Relaxed structures from a DFT study of GeCl4 adsorbed on bare Mo(110)

They can include metastable forms and reference structures, such as a clean host or a free molecule. Learned potentials proposed many of the starting structures, and made any amorphous part.

A slab (Cl4GeMo64), relaxed in r2SCAN+rVV10 with the first 32 atoms held:
69
Lattice="10.8912 0 0 -3.6304 10.2683 0 0 0 28" pbc="T T F"
Mo 0.908 1.284 5
Mo 3.63 1.284 5
Mo 6.353 1.284 5
Mo 9.076 1.284 5
Mo 0 3.851 5
Mo 2.723 3.851 5
Mo 5.446 3.851 5
Mo 8.168 3.851 5
Mo -0.908 6.418 5
Mo 1.815 6.418 5
Mo 4.538 6.418 5
Mo 7.261 6.418 5
Mo -1.815 8.985 5
Mo 0.908 8.985 5
Mo 3.63 8.985 5
Mo 6.353 8.985 5
Mo 0 0 7.223
Mo 2.723 0 7.223
Mo 5.446 0 7.223
Mo 8.168 0 7.223
Mo -0.908 2.567 7.223
Mo 1.815 2.567 7.223
Mo 4.538 2.567 7.223
Mo 7.261 2.567 7.223
Mo -1.815 5.134 7.223
Mo 0.908 5.134 7.223
Mo 3.63 5.134 7.223
Mo 6.353 5.134 7.223
Mo -2.723 7.701 7.223
Mo 0 7.701 7.223
Mo 2.723 7.701 7.223
Mo 5.446 7.701 7.223
Mo 3.62 1.306 9.444
Mo 6.377 1.306 9.414
Mo 8.155 3.842 9.43
Mo 2.736 3.864 9.426
Mo 5.445 3.858 9.444
Mo -0.915 6.392 9.437
Mo 7.26 6.408 9.443
Mo 0.902 8.993 9.436
Mo 6.345 8.971 9.442
Mo 0.92 1.278 9.468
Mo 9.087 1.29 9.461
Mo 0.004 3.841 9.48
Mo 1.792 6.421 9.47
Mo 4.518 6.429 9.472
Mo -1.816 8.975 9.453
Mo 3.633 8.983 9.481
Mo 8.113 0.003 11.618
Mo 5.441 0.086 11.556
Mo 7.261 2.544 11.569
Mo 1.838 2.552 11.627
Mo 4.498 2.579 11.575
Mo 9.91 2.596 11.601
Mo 0.994 5.082 11.605
Mo 3.62 5.139 11.58
Mo 6.373 5.14 11.572
Mo 9.056 5.141 11.605
Mo 5.505 7.651 11.618
Mo 8.098 7.773 11.582
Mo -3.577 10.24 11.603
Mo -0.033 7.651 11.674
Mo 2.696 7.759 11.712
Mo -0.851 10.201 11.683
Cl 0.356 1.66 13.505
Cl -0.392 5.902 13.512
Ge 0.869 9.151 13.501
Cl 4.381 8.586 13.57
Cl 0.895 8.88 15.646

A slab (Cl4GeMo64), relaxed in r2SCAN+rVV10 with the first 32 atoms held:
69
Lattice="10.8912 0 0 -3.6304 10.2683 0 0 0 28" pbc="T T F"
Mo 0.908 1.284 5
Mo 3.63 1.284 5
Mo 6.353 1.284 5
Mo 9.076 1.284 5
Mo 0 3.851 5
Mo 2.723 3.851 5
Mo 5.446 3.851 5
Mo 8.168 3.851 5
Mo -0.908 6.418 5
Mo 1.815 6.418 5
Mo 4.538 6.418 5
Mo 7.261 6.418 5
Mo -1.815 8.985 5
Mo 0.908 8.985 5
Mo 3.63 8.985 5
Mo 6.353 8.985 5
Mo 0 0 7.223
Mo 2.723 0 7.223
Mo 5.446 0 7.223
Mo 8.168 0 7.223
Mo -0.908 2.567 7.223
Mo 1.815 2.567 7.223
Mo 4.538 2.567 7.223
Mo 7.261 2.567 7.223
Mo -1.815 5.134 7.223
Mo 0.908 5.134 7.223
Mo 3.63 5.134 7.223
Mo 6.353 5.134 7.223
Mo -2.723 7.701 7.223
Mo 0 7.701 7.223
Mo 2.723 7.701 7.223
Mo 5.446 7.701 7.223
Mo 6.358 1.307 9.438
Mo 9.078 1.291 9.441
Mo 0.001 3.845 9.447
Mo 2.719 3.827 9.422
Mo 8.181 3.857 9.435
Mo -0.931 6.4 9.418
Mo 0.915 8.979 9.439
Mo 6.381 8.99 9.437
Mo 0.929 1.273 9.471
Mo 3.655 1.282 9.47
Mo 5.443 3.852 9.475
Mo 1.833 6.4 9.454
Mo 4.523 6.428 9.462
Mo 7.253 6.407 9.452
Mo -1.817 8.987 9.481
Mo 3.63 8.986 9.463
Mo 0.012 7.607 11.549
Mo 10.836 0.048 11.611
Mo 7.292 2.542 11.608
Mo 1.83 2.558 11.577
Mo 4.459 2.643 11.625
Mo 9.97 2.556 11.578
Mo -1.811 5.15 11.573
Mo 0.921 5.113 11.57
Mo 3.636 5.131 11.621
Mo 6.423 5.112 11.565
Mo -2.695 7.686 11.64
Mo 5.43 7.702 11.598
Mo 4.611 10.227 11.563
Mo 5.488 0.042 11.666
Mo 2.682 7.76 11.734
Mo -0.879 10.203 11.711
Cl 5.838 1.806 13.517
Cl 4.114 6.711 13.545
Ge 0.929 8.825 13.497
Cl -2.565 9.384 13.569
Cl 0.924 9.098 15.641

A slab (Cl4GeMo64), relaxed in r2SCAN+rVV10 with the first 32 atoms held:
69
Lattice="10.8912 0 0 -3.6304 10.2683 0 0 0 28" pbc="T T F"
Mo 0.908 1.284 5
Mo 3.63 1.284 5
Mo 6.353 1.284 5
Mo 9.076 1.284 5
Mo 0 3.851 5
Mo 2.723 3.851 5
Mo 5.446 3.851 5
Mo 8.168 3.851 5
Mo -0.908 6.418 5
Mo 1.815 6.418 5
Mo 4.538 6.418 5
Mo 7.261 6.418 5
Mo -1.815 8.985 5
Mo 0.908 8.985 5
Mo 3.63 8.985 5
Mo 6.353 8.985 5
Mo 0 0 7.223
Mo 2.723 0 7.223
Mo 5.446 0 7.223
Mo 8.168 0 7.223
Mo -0.908 2.567 7.223
Mo 1.815 2.567 7.223
Mo 4.538 2.567 7.223
Mo 7.261 2.567 7.223
Mo -1.815 5.134 7.223
Mo 0.908 5.134 7.223
Mo 3.63 5.134 7.223
Mo 6.353 5.134 7.223
Mo -2.723 7.701 7.223
Mo 0 7.701 7.223
Mo 2.723 7.701 7.223
Mo 5.446 7.701 7.223
Mo 0.932 1.29 9.427
Mo 6.346 1.295 9.433
Mo 8.179 3.863 9.445
Mo -0.928 6.435 9.417
Mo 4.532 6.397 9.418
Mo -1.827 8.971 9.44
Mo 0.896 8.973 9.448
Mo 3.637 1.275 9.479
Mo 9.075 1.29 9.468
Mo 2.741 3.835 9.452
Mo 5.467 3.849 9.456
Mo -0.003 3.86 9.451
Mo 1.806 6.418 9.459
Mo 7.25 6.424 9.465
Mo 3.637 8.975 9.475
Mo 6.343 8.993 9.462
Mo 0.941 5.12 11.545
Mo 2.671 0.035 11.62
Mo -0.819 2.537 11.599
Mo 1.757 2.629 11.608
Mo 3.636 5.124 11.567
Mo 6.267 5.192 11.584
Mo 9.046 5.162 11.585
Mo -2.643 7.646 11.598
Mo 2.787 7.626 11.612
Mo 5.434 7.702 11.63
Mo -0.04 7.755 11.595
Mo 1.844 10.204 11.646
Mo 7.242 10.267 11.592
Mo 8.093 0.054 11.675
Mo 4.611 2.492 11.734
Mo 7.283 2.608 11.659
Cl 8.868 3.565 13.512
Cl 1.409 8.41 13.527
Cl 5.905 9.315 13.525
Ge 6.333 1.314 13.606
Cl 2.868 1.692 13.572

A slab (Cl4GeMo64), relaxed in r2SCAN+rVV10 with the first 32 atoms held:
69
Lattice="10.8912 0 0 -3.6304 10.2683 0 0 0 28" pbc="T T F"
Mo 0.908 1.284 5
Mo 3.63 1.284 5
Mo 6.353 1.284 5
Mo 9.076 1.284 5
Mo 0 3.851 5
Mo 2.723 3.851 5
Mo 5.446 3.851 5
Mo 8.168 3.851 5
Mo -0.908 6.418 5
Mo 1.815 6.418 5
Mo 4.538 6.418 5
Mo 7.261 6.418 5
Mo -1.815 8.985 5
Mo 0.908 8.985 5
Mo 3.63 8.985 5
Mo 6.353 8.985 5
Mo 0 0 7.223
Mo 2.723 0 7.223
Mo 5.446 0 7.223
Mo 8.168 0 7.223
Mo -0.908 2.567 7.223
Mo 1.815 2.567 7.223
Mo 4.538 2.567 7.223
Mo 7.261 2.567 7.223
Mo -1.815 5.134 7.223
Mo 0.908 5.134 7.223
Mo 3.63 5.134 7.223
Mo 6.353 5.134 7.223
Mo -2.723 7.701 7.223
Mo 0 7.701 7.223
Mo 2.723 7.701 7.223
Mo 5.446 7.701 7.223
Mo 9.101 1.287 9.446
Mo 8.167 3.837 9.425
Mo 2.735 3.858 9.444
Mo 5.456 3.873 9.419
Mo 1.809 6.397 9.43
Mo -1.831 8.956 9.429
Mo 0.941 8.977 9.44
Mo 6.349 8.975 9.447
Mo 0.902 1.283 9.479
Mo 3.63 1.286 9.454
Mo 6.365 1.282 9.454
Mo 0.014 3.833 9.479
Mo -0.91 6.414 9.459
Mo 4.53 6.429 9.462
Mo 7.266 6.415 9.468
Mo 3.62 8.995 9.471
Mo -0.882 10.194 11.536
Mo 4.582 2.608 11.567
Mo 7.269 2.571 11.569
Mo 9.906 2.639 11.61
Mo -1.774 5.108 11.622
Mo 0.994 5.086 11.567
Mo 3.615 5.141 11.6
Mo 6.338 5.131 11.561
Mo 0.025 7.655 11.603
Mo 2.69 7.682 11.619
Mo 5.51 7.66 11.599
Mo 8.098 7.769 11.632
Mo -3.581 10.254 11.646
Mo 4.524 10.261 11.576
Mo 5.401 0.043 11.729
Mo 1.868 2.517 11.768
Ge 3.678 1.254 13.474
Cl -1.466 6.803 13.517
Cl 3.211 9.268 13.536
Cl 0.153 1.705 13.559
Cl 3.58 1.182 15.636

A slab (Cl4GeMo64), relaxed in rev-vdW-DF2 with the first 32 atoms held:
69
Lattice="10.9054 0 0 -3.6351 10.2817 0 0 0 28.0364" pbc="T T F"
Mo 0.909 1.286 5.007
Mo 3.635 1.286 5.007
Mo 6.361 1.286 5.007
Mo 9.088 1.286 5.007
Mo 0 3.856 5.007
Mo 2.727 3.856 5.007
Mo 5.453 3.856 5.007
Mo 8.179 3.856 5.007
Mo -0.909 6.426 5.007
Mo 1.817 6.426 5.007
Mo 4.544 6.426 5.007
Mo 7.27 6.426 5.007
Mo -1.817 8.997 5.007
Mo 0.909 8.997 5.007
Mo 3.635 8.997 5.007
Mo 6.361 8.997 5.007
Mo 0 0 7.232
Mo 2.727 0 7.232
Mo 5.453 0 7.232
Mo 8.179 0 7.232
Mo -0.909 2.57 7.232
Mo 1.817 2.57 7.232
Mo 4.544 2.57 7.232
Mo 7.27 2.57 7.232
Mo -1.817 5.141 7.232
Mo 0.909 5.141 7.232
Mo 3.635 5.141 7.232
Mo 6.361 5.141 7.232
Mo -2.727 7.711 7.232
Mo 0 7.711 7.232
Mo 2.727 7.711 7.232
Mo 5.453 7.711 7.232
Mo 3.658 1.282 9.443
Mo 2.705 3.854 9.449
Mo -0.899 6.438 9.439
Mo 0.909 8.985 9.446
Mo 0.898 1.29 9.483
Mo 6.357 1.281 9.458
Mo 9.071 1.286 9.463
Mo 0.001 3.857 9.483
Mo 5.459 3.851 9.483
Mo 8.189 3.85 9.458
Mo 1.825 6.432 9.457
Mo 4.551 6.42 9.473
Mo 7.256 6.425 9.456
Mo -1.818 9.002 9.467
Mo 3.637 8.996 9.467
Mo 6.369 9.013 9.45
Mo 10.825 0.041 11.625
Mo 1.894 2.519 11.588
Mo 4.466 2.608 11.611
Mo -1.823 5.235 11.59
Mo 3.663 5.151 11.606
Mo 0.061 7.638 11.588
Mo -2.691 7.738 11.604
Mo 5.423 7.713 11.616
Mo 2.668 7.772 11.61
Mo 4.612 10.223 11.6
Mo -0.922 10.252 11.611
Mo 1.821 10.256 11.62
Mo 7.251 2.519 11.676
Mo 9.939 2.614 11.738
Mo 6.439 5.108 11.683
Mo 0.89 5.151 11.66
Cl 5.66 1.597 13.542
Cl 0.765 3.421 13.56
Ge 8.238 3.952 13.587
Cl 5.045 6.084 13.553
Cl -2.397 9.43 13.557

A slab (Cl4GeMo64), relaxed in vdW-DF2 with the first 32 atoms held:
69
Lattice="11.1831 0 0 -3.7277 10.5435 0 0 0 28.7504" pbc="T T F"
Mo 0.932 1.318 5.134
Mo 3.727 1.318 5.134
Mo 6.523 1.318 5.134
Mo 9.319 1.318 5.134
Mo 0 3.954 5.134
Mo 2.796 3.954 5.134
Mo 5.592 3.954 5.134
Mo 8.387 3.954 5.134
Mo -0.932 6.59 5.134
Mo 1.864 6.59 5.134
Mo 4.66 6.59 5.134
Mo 7.456 6.59 5.134
Mo -1.864 9.226 5.134
Mo 0.932 9.226 5.134
Mo 3.727 9.226 5.134
Mo 6.523 9.226 5.134
Mo 0 0 7.417
Mo 2.796 0 7.417
Mo 5.592 0 7.417
Mo 8.387 0 7.417
Mo -0.932 2.636 7.417
Mo 1.864 2.636 7.417
Mo 4.66 2.636 7.417
Mo 7.456 2.636 7.417
Mo -1.864 5.272 7.417
Mo 0.932 5.272 7.417
Mo 3.727 5.272 7.417
Mo 6.523 5.272 7.417
Mo -2.796 7.907 7.417
Mo 0 7.907 7.417
Mo 2.796 7.907 7.417
Mo 5.592 7.907 7.417
Mo 0.921 1.324 9.729
Mo 3.752 1.312 9.688
Mo 6.516 1.313 9.707
Mo 9.305 1.319 9.704
Mo 5.601 3.946 9.728
Mo 8.395 3.947 9.706
Mo 0.001 3.959 9.73
Mo 2.774 3.953 9.693
Mo -0.922 6.6 9.676
Mo 1.871 6.595 9.699
Mo 4.668 6.582 9.724
Mo 7.445 6.59 9.707
Mo -1.864 9.233 9.719
Mo 0.934 9.216 9.688
Mo 3.728 9.225 9.705
Mo 6.529 9.242 9.696
Mo 11.09 0.044 11.921
Mo 1.956 2.58 11.885
Mo 4.564 2.681 11.906
Mo 3.764 5.282 11.895
Mo -1.871 5.37 11.902
Mo 0.064 7.823 11.882
Mo -2.751 7.921 11.893
Mo 5.55 7.918 11.911
Mo 2.73 7.981 11.902
Mo -0.943 10.509 11.902
Mo 1.87 10.509 11.92
Mo 4.732 10.476 11.891
Mo 7.46 2.593 11.984
Mo 10.163 2.669 12.02
Mo 6.608 5.233 11.98
Mo 0.908 5.296 11.952
Cl 5.729 1.633 13.936
Cl 5.191 6.234 13.948
Cl -2.49 9.699 13.948
Cl 0.862 3.519 13.953
Ge 8.469 4.052 13.959
